Relaxed crystal structures

La3Zn3Al2 (Cmcm), relaxed in r2SCAN:
{"group": "Cmcm", "cell": {"a": 4.646, "b": 10.942, "c": 15.176}, "sites": [["La", "4c", 0, 0.1043, 0.25], ["La", "8f", 0, 0.4005, 0.1067], ["Zn", "4c", 0, 0.8083, 0.25], ["Zn", "8f", 0, 0.1149, 0.034], ["Al", "8f", 0, 0.3005, 0.597]]}

La3Zn3Si2 (Cmcm), relaxed in r2SCAN:
{"group": "Cmcm", "cell": {"a": 4.223, "b": 11.545, "c": 15.105}, "sites": [["La", "4c", 0, 0.147, 0.25], ["La", "8f", 0, 0.4385, 0.1008], ["Zn", "4c", 0, 0.8644, 0.25], ["Zn", "8f", 0, 0.1591, 0.0375], ["Si", "8f", 0, 0.2712, 0.6109]]}

La2Zn5Al (Cmcm), relaxed in r2SCAN:
{"group": "Cmcm", "cell": {"a": 4.531, "b": 16.507, "c": 8.976}, "sites": [["La", "4a", 0, 0, 0], ["La", "4c", 0, 0.2096, 0.25], ["Zn", "4c", 0, 0.4054, 0.25], ["Zn", "8f", 0, 0.1834, 0.608], ["Zn", "8f", 0, 0.3494, 0.5171], ["Al", "4c", 0, 0.5605, 0.25]]}

La2Zn5Al (Amm2), relaxed in r2SCAN:
{"group": "Amm2", "cell": {"a": 6.632, "b": 4.634, "c": 10.618}, "sites": [["La", "2a", 0, 0, 0.09], ["La", "2b", 0.5, 0, 0.8869], ["Al", "2a", 0, 0, 0.7894], ["Zn", "2b", 0.5, 0, 0.1903], ["Zn", "4c", 0.3119, 0, 0.6065], ["Zn", "4c", 0.1901, 0, 0.3717]]}

La2Zn7Ga (P-4m2), relaxed in r2SCAN:
{"group": "P-4m2", "cell": {"a": 4.323, "c": 10.376}, "sites": [["La", "2g", 0, 0.5, 0.2494], ["Zn", "1a", 0, 0, 0], ["Zn", "1b", 0.5, 0.5, 0], ["Zn", "1c", 0.5, 0.5, 0.5], ["Zn", "2g", 0, 0.5, 0.6321], ["Zn", "2g", 0, 0.5, 0.8716], ["Ga", "1d", 0, 0, 0.5]]}

La2Zn7Ga (P4mm), relaxed in r2SCAN:
{"group": "P4mm", "cell": {"a": 4.324, "c": 10.369}, "sites": [["La", "1a", 0, 0, 0], ["La", "1b", 0.5, 0.5, 0.5002], ["Zn", "2c", 0.5, 0, 0.2489], ["Zn", "2c", 0.5, 0, 0.7499], ["Zn", "1a", 0, 0, 0.3753], ["Ga", "1a", 0, 0, 0.6158], ["Zn", "1b", 0.5, 0.5, 0.8811], ["Zn", "1b", 0.5, 0.5, 0.1204]]}
